Relaxed surfaces of InLuO3 (Ibca)

Miller indices refer to the conventional cell with roughly a = 10.2 Å, b = 10.2 Å, c = 10.2 Å. A slab's termination, or an adsorbate's site, needn't be the most stable one. Unless it was free, the lattice is the bulk crystal's, which may come from another functional.

A (111) slab (32 In, 32 Lu and 96 O atoms), relaxed in r2SCAN+rVV10:
160
Lattice="14.4725 0 0 -7.2486 12.5517 0 0 0 26.2173" pbc="T T F"
O -5.459 11.572 7.632
O 0.042 2.017 7.693
O 5.515 11.536 7.697
O 10.77 1.924 8.023
O 3.505 2.298 8.031
O 7.418 8.468 7.994
O 7.478 2.227 8.081
O 5.381 5.107 8.111
O 8.937 5.368 8.092
O 2.025 4.987 8.18
O -3.855 8.314 8.165
O 1.845 11.783 8.184
In 0.04 0.002 8.425
Lu 5.452 2.971 8.464
In 9.278 3.293 8.481
Lu 7.061 6.435 8.458
Lu 3.305 0.192 8.557
Lu 12.712 2.776 8.595
In 5.741 9.648 8.637
In 1.621 2.994 8.744
Lu -5.447 9.727 8.723
In 7.383 0.18 8.756
In 3.64 6.17 8.754
In 10.743 6.342 8.784
Lu 3.846 12.446 8.751
O 1.97 7.621 8.942
Lu 0.355 6.115 8.988
In -2.157 9.212 9.04
Lu 1.788 9.751 8.968
O -1.58 7.09 9.101
O -0.364 10.303 9.093
O 5.405 0.736 9.251
O 11.238 4.338 9.304
O 5.186 7.623 9.286
O -0.333 4.138 9.526
O 3.846 10.225 9.487
O -3.52 10.82 9.528
O 1.706 0.91 9.719
O 12.82 1.029 9.739
O 7.241 10.726 9.728
O 8.891 3.169 10.592
O 5.545 3.306 10.566
O 7.336 6.175 10.558
O 7.576 0.088 10.892
O 3.498 6.005 10.914
O 10.637 6.573 10.943
O 1.97 3.445 10.982
O -5.267 9.139 10.966
O 3.289 12.542 10.98
O 0.346 6.385 11.109
O 1.625 9.611 11.106
O -1.941 9.166 11.217
In 5.685 1.195 11.414
Lu 10.63 4.356 11.427
Lu 5.434 7.094 11.416
Lu -0.298 10.613 11.436
Lu -1.758 7.028 11.462
In 2.09 7.523 11.494
In 0.033 4.147 11.635
In 7.252 4.21 11.608
In 3.63 10.526 11.639
In -3.665 10.473 11.653
In 12.437 0.893 11.805
Lu 1.803 1.349 11.804
Lu 9.091 1.342 11.832
Lu 3.86 4.039 11.812
In 8.797 7.249 11.825
Lu 7.516 10.372 11.813
O -0.252 2.038 12.134
O 5.577 11.318 12.133
O -5.304 11.766 12.17
O -1.904 4.949 12.266
O 3.933 8.453 12.266
O -1.988 11.816 12.264
O 3.907 1.864 12.386
O 10.973 2.45 12.399
O 6.902 8.312 12.434
O 8.925 5.145 12.635
O 5.615 5.252 12.639
O 7.154 2.277 12.663
O 1.646 7.354 13.578
O -1.664 7.461 13.582
O 0.107 10.329 13.555
O 0.359 4.294 13.784
O -3.712 10.156 13.818
O 3.354 10.742 13.831
O 9.249 0.79 13.953
O 12.565 0.84 14.048
O 3.327 4.153 13.951
O 9.165 7.657 13.951
O 1.684 1.288 14.084
O 7.513 10.568 14.084
Lu -0.255 2.235 14.405
In -1.536 5.357 14.392
Lu 3.401 8.568 14.405
Lu -1.83 11.264 14.385
Lu 5.458 11.257 14.414
In -5.176 11.713 14.412
In 3.631 2.08 14.579
In 10.926 2.133 14.564
In 0.009 8.396 14.609
In 7.228 8.46 14.582
In 5.171 5.084 14.724
Lu 7.559 1.993 14.781
Lu 1.826 5.512 14.801
Lu 9.019 5.578 14.756
Lu -3.369 8.25 14.79
In 1.576 11.411 14.803
O 9.202 3.44 15
O 5.636 2.995 15.112
O 6.915 6.221 15.108
O 3.972 0.064 15.237
O 5.29 9.161 15.235
O -1.945 3.467 15.251
O -3.376 6.033 15.275
O 3.762 6.601 15.303
O -0.315 12.518 15.325
O -1.63 9.437 15.625
O -0.075 6.431 15.66
O 1.716 9.3 15.651
O 0.019 1.88 16.489
O -5.559 11.577 16.479
O 5.555 11.696 16.498
O 10.781 1.786 16.69
O 3.415 2.381 16.731
O 7.594 8.468 16.691
O 2.075 4.983 16.931
O -3.977 8.269 16.913
O 1.856 11.87 16.967
O 7.625 2.303 17.125
O 8.84 5.516 17.116
Lu 5.473 2.855 17.249
In 9.418 3.394 17.178
Lu 6.906 6.491 17.229
O 5.291 4.986 17.276
In -3.482 6.264 17.433
Lu 3.415 0.16 17.466
Lu 12.708 2.879 17.494
In 3.62 6.437 17.464
In 5.64 9.612 17.473
In -0.122 12.426 17.462
In 1.52 2.958 17.581
Lu -5.451 9.83 17.622
In -2.017 9.313 17.736
Lu 3.956 12.414 17.661
In -0.003 0.053 17.792
Lu 0.2 6.171 17.76
Lu 1.809 9.635 17.753
O 5.416 0.823 18.033
O 5.236 7.619 18.037
O 11.116 4.292 18.053
O -1.676 7.238 18.125
O 1.88 7.499 18.106
O -0.217 10.379 18.136
O -0.158 4.138 18.224
O 3.756 10.308 18.187
O -3.509 10.682 18.194
O 1.746 1.07 18.52
O 7.219 10.589 18.524
O 12.72 1.034 18.585

A (011) slab (16 In, 16 Lu and 48 O atoms), relaxed in r2SCAN+rVV10 with the first 34 atoms held:
80
Lattice="8.869 0 0 -2.9749 8.3552 0 0 0 28.5086" pbc="T T F"
O 3.749 2.422 11.5
In 5.896 2.097 11.583
In -0.026 6.275 11.583
O 8.043 1.772 11.667
Lu 2.744 4.321 11.817
O 2.145 6.514 11.812
O 2.306 0.018 11.923
Lu -0.222 3.285 13.149
O 5.248 0.784 13.22
O 6.391 3.392 13.318
O 5.252 7.619 13.265
In 3.138 1.334 13.395
In 6.085 5.512 13.395
O 3.985 5.089 13.472
O -0.519 5.434 13.526
O 1.912 3.137 13.571
Lu 3.127 7.179 13.641
O 2.177 0.108 14.867
Lu 6.084 1.965 14.973
O -0.519 2.136 14.978
O 1.905 6.102 15.123
In 8.853 0.011 15.207
In 2.931 4.189 15.207
O 3.958 2.275 15.291
O 6.381 6.241 15.436
Lu -0.221 6.412 15.441
O 3.686 8.269 15.547
Lu 2.736 1.198 16.773
O 3.951 5.24 16.843
O 6.382 2.943 16.889
O 1.877 3.288 16.942
In -0.222 2.865 17.019
In 2.725 7.043 17.019
O -0.528 4.985 17.096
O 5.069 4.255 7.653
O 7.695 1.632 7.804
O 2.378 6.286 7.758
Lu 0.261 6.063 7.884
O -1.852 6.698 7.922
In -0.001 0.046 8.117
In 2.97 4.188 8.101
Lu 5.687 2.289 8.214
O 3.466 2.131 8.251
O 0.741 4.095 8.282
Lu 5.736 5.401 9.36
O 1.017 1.117 9.647
In -0.216 2.864 9.7
O 0.464 7.106 9.654
O 4.864 7.442 9.721
In 2.764 7.05 9.769
O 5.4 0.802 9.861
O 6.558 3.403 9.869
Lu 3.163 0.943 9.996
O 3.641 4.995 9.974
O 0.615 4.17 11.22
O 6.686 6.015 11.317
Lu -2.779 8.22 11.384
O 0.583 0.756 17.184
Lu 6.086 5.085 17.23
O 0.63 7.593 17.176
O 6.514 0.032 18.538
O 3.771 1.918 18.489
Lu 3.13 4.072 18.608
O -2.133 6.633 18.675
In 5.891 2.138 18.882
O 2.122 5.955 18.911
In -0.003 6.28 18.874
Lu 8.668 0.126 19.14
O -0.787 2.361 19.068
O 5.262 4.21 19.199
Lu 2.681 7.566 20.341
In 3.113 1.3 20.446
O 0.506 7.61 20.41
O 2.296 3.375 20.467
In 6.161 5.592 20.478
O -0.802 4.895 20.62
O 0.992 0.996 20.679
Lu 0.291 3.038 20.732
O 4.732 7 20.742
O 5.283 1.32 20.773

A (111) slab (48 In, 48 Lu and 144 O atoms), relaxed in r2SCAN+rVV10 with the first 80 atoms held:
240
Lattice="14.4725 0 0 -7.2486 12.5517 0 0 0 32.1299" pbc="T T F"
O 1.659 7.345 13.533
O -1.687 7.51 13.564
O 0.101 10.339 13.563
O 0.339 4.303 13.777
O -3.701 10.17 13.802
O 3.373 10.734 13.823
O 9.226 0.776 13.948
O 9.203 7.638 13.937
O 3.31 4.176 13.956
O 12.573 0.861 14.093
O 1.682 1.255 14.088
O 7.5 10.547 14.087
Lu -0.228 2.264 14.386
In -1.551 5.4 14.389
Lu 3.384 8.54 14.386
Lu -1.8 11.266 14.396
Lu 5.436 11.266 14.396
In -5.176 11.676 14.389
In 3.637 2.122 14.587
In 10.873 2.122 14.587
In 0.012 8.398 14.587
In 7.249 8.398 14.587
Lu 7.501 1.98 14.788
In 5.2 5.12 14.785
Lu 1.824 5.53 14.778
Lu 9.061 5.53 14.778
Lu -3.36 8.256 14.788
In 1.576 11.396 14.785
O 5.591 2.989 15.085
O 9.173 3.383 15.08
O 6.997 6.249 15.086
O 3.963 0.068 15.217
O -1.953 3.468 15.225
O 5.294 9.158 15.236
O -3.348 6.062 15.351
O 3.726 6.626 15.372
O -0.314 12.493 15.397
O -0.077 6.457 15.61
O 1.712 9.286 15.609
O -1.635 9.451 15.641
O 0.114 1.977 16.52
O -5.577 11.535 16.489
O 5.549 11.7 16.521
O 7.575 8.493 16.733
O 10.784 1.809 16.758
O 3.385 2.372 16.779
O 1.99 4.966 16.904
O -3.926 8.366 16.913
O 1.967 11.828 16.894
O 7.512 2.186 17.044
O 5.336 5.051 17.05
O 8.918 5.445 17.045
Lu 3.397 0.178 17.342
In 9.309 3.314 17.345
Lu 7.009 6.454 17.342
In 5.685 9.59 17.345
Lu 5.449 2.904 17.352
Lu 12.685 2.904 17.352
In 0.025 0.036 17.543
In 7.261 0.036 17.543
In -3.6 6.312 17.543
In 3.637 6.312 17.543
In 1.588 3.034 17.741
Lu 0.265 6.17 17.744
In -2.036 9.31 17.741
Lu -5.412 9.72 17.734
Lu 1.824 9.72 17.734
Lu 3.877 12.446 17.744
O -1.645 7.179 18.042
O 1.937 7.573 18.037
O -0.239 10.439 18.043
O 5.306 0.797 18.193
O 11.199 4.258 18.173
O 5.283 7.658 18.182
O 3.888 10.252 18.307
O -3.511 10.816 18.328
O -0.302 4.131 18.353
O 1.724 0.924 18.566
O 12.85 1.089 18.597
O 7.159 10.647 18.566
O -5.463 11.574 7.634
O 0.046 2.02 7.696
O 5.517 11.542 7.701
O 10.77 1.925 8.018
O 3.503 2.304 8.033
O 7.419 8.468 7.993
O 7.474 2.229 8.079
O 5.386 5.108 8.11
O 8.936 5.368 8.088
O 2.024 4.994 8.177
O -3.858 8.317 8.159
O 1.847 11.788 8.184
In 0.04 0.005 8.431
Lu 5.451 2.975 8.472
In 9.276 3.292 8.479
Lu 7.064 6.435 8.463
Lu 3.303 0.197 8.553
Lu 12.711 2.778 8.588
In 5.742 9.647 8.635
Lu -5.449 9.728 8.726
In 7.381 0.184 8.752
In 1.622 3.001 8.751
In 3.646 6.165 8.756
In 10.74 6.342 8.777
Lu 3.847 12.452 8.754
Lu 0.349 6.116 8.981
O 1.972 7.622 8.964
In -2.159 9.218 9.027
Lu 1.786 9.759 8.966
O -1.582 7.095 9.089
O -0.365 10.307 9.082
O 5.401 0.739 9.252
O 11.241 4.338 9.296
O 5.189 7.622 9.287
O -0.335 4.141 9.524
O 3.846 10.227 9.482
O -3.521 10.824 9.521
O 1.706 0.912 9.722
O 12.817 1.04 9.746
O 7.237 10.723 9.733
O 8.894 3.165 10.587
O 5.54 3.315 10.573
O 7.342 6.168 10.565
O 7.577 0.084 10.884
O 3.506 6 10.91
O 10.635 6.567 10.932
O 1.967 3.45 10.988
O -5.265 9.134 10.966
O 3.293 12.545 10.984
O 0.337 6.387 11.1
O 1.624 9.623 11.104
O -1.94 9.173 11.2
In 5.676 1.199 11.413
Lu 10.631 4.348 11.421
Lu -1.766 7.036 11.45
Lu 5.441 7.085 11.422
Lu -0.301 10.618 11.431
In 2.097 7.526 11.455
In 0.032 4.162 11.63
In 7.249 4.209 11.628
In -3.661 10.476 11.644
In 3.635 10.527 11.631
In 12.432 0.908 11.815
Lu 1.807 1.348 11.804
Lu 9.08 1.341 11.83
Lu 3.862 4.047 11.834
In 8.806 7.237 11.833
Lu 7.513 10.359 11.814
O -0.253 2.046 12.143
O 5.583 11.339 12.142
O 3.943 8.457 12.249
O -5.312 11.759 12.16
O -1.911 4.964 12.274
O -1.982 11.82 12.266
O 3.896 1.867 12.389
O 10.967 2.448 12.42
O 6.909 8.303 12.439
O 7.148 2.268 12.645
O 8.943 5.115 12.639
O 5.609 5.26 12.667
O 8.9 3.174 19.463
O 5.566 3.319 19.491
O 7.362 6.166 19.485
O 7.601 0.131 19.691
O 3.542 5.987 19.71
O 10.613 6.567 19.741
O 1.948 3.47 19.856
O -5.23 9.166 19.863
O 3.318 12.529 19.881
O 0.29 6.389 19.987
O -1.9 9.227 19.97
O 1.678 9.647 19.988
In 5.703 1.197 20.297
Lu 10.648 4.388 20.296
Lu -1.77 7.086 20.326
Lu 5.429 7.093 20.299
In 2.077 7.526 20.315
Lu -0.253 10.627 20.316
In 7.26 4.225 20.502
In 0.005 4.272 20.499
In -3.551 10.51 20.486
In 3.625 10.459 20.499
In 12.412 0.909 20.675
Lu 9.068 1.349 20.708
Lu 1.803 1.398 20.68
Lu 3.878 4.086 20.709
In 8.834 7.235 20.716
Lu 7.561 10.368 20.699
O -5.271 11.813 20.929
O -0.3 2.047 21.029
O 5.636 11.363 21.026
O -1.93 4.985 21.142
O 3.968 8.441 21.146
O 3.875 1.867 21.198
O 11.004 2.434 21.22
O 6.933 8.35 21.246
O -1.947 11.852 21.164
O 5.616 5.27 21.543
O 7.168 2.266 21.564
O 8.969 5.119 21.557
O 1.692 7.394 22.384
O -1.669 7.522 22.408
O 0.024 10.263 22.397
O 0.372 4.293 22.606
O -3.691 10.162 22.609
O 3.415 10.759 22.648
O 9.32 0.812 22.843
O 3.269 4.096 22.834
O 9.108 7.695 22.878
O 1.619 1.34 23.041
O 7.626 10.679 23.047
Lu -0.312 2.318 23.149
In -5.052 11.768 23.103
O 12.538 0.812 23.166
Lu 5.475 11.227 23.164
In 3.769 2.092 23.353
In 10.863 2.269 23.374
In -1.585 5.433 23.379
In 7.129 8.25 23.378
Lu 3.414 8.534 23.375
Lu -1.763 11.258 23.404
Lu 1.798 5.656 23.542
In 1.519 11.339 23.495
Lu -3.266 8.237 23.576
Lu 7.446 1.999 23.667
In 5.233 5.142 23.651
Lu 9.059 5.459 23.658
In -0.003 8.429 23.699
O 5.414 9.198 23.946
O 3.895 0.117 23.971
O 5.573 3.066 24.042
O 9.124 3.326 24.02
O -1.987 3.44 23.953
O -3.466 6.13 24.096
O 7.036 6.205 24.051
O 3.74 6.509 24.112
O -0.159 12.519 24.137
O -0.009 6.414 24.434
O 1.744 9.444 24.429
O -1.748 9.412 24.496
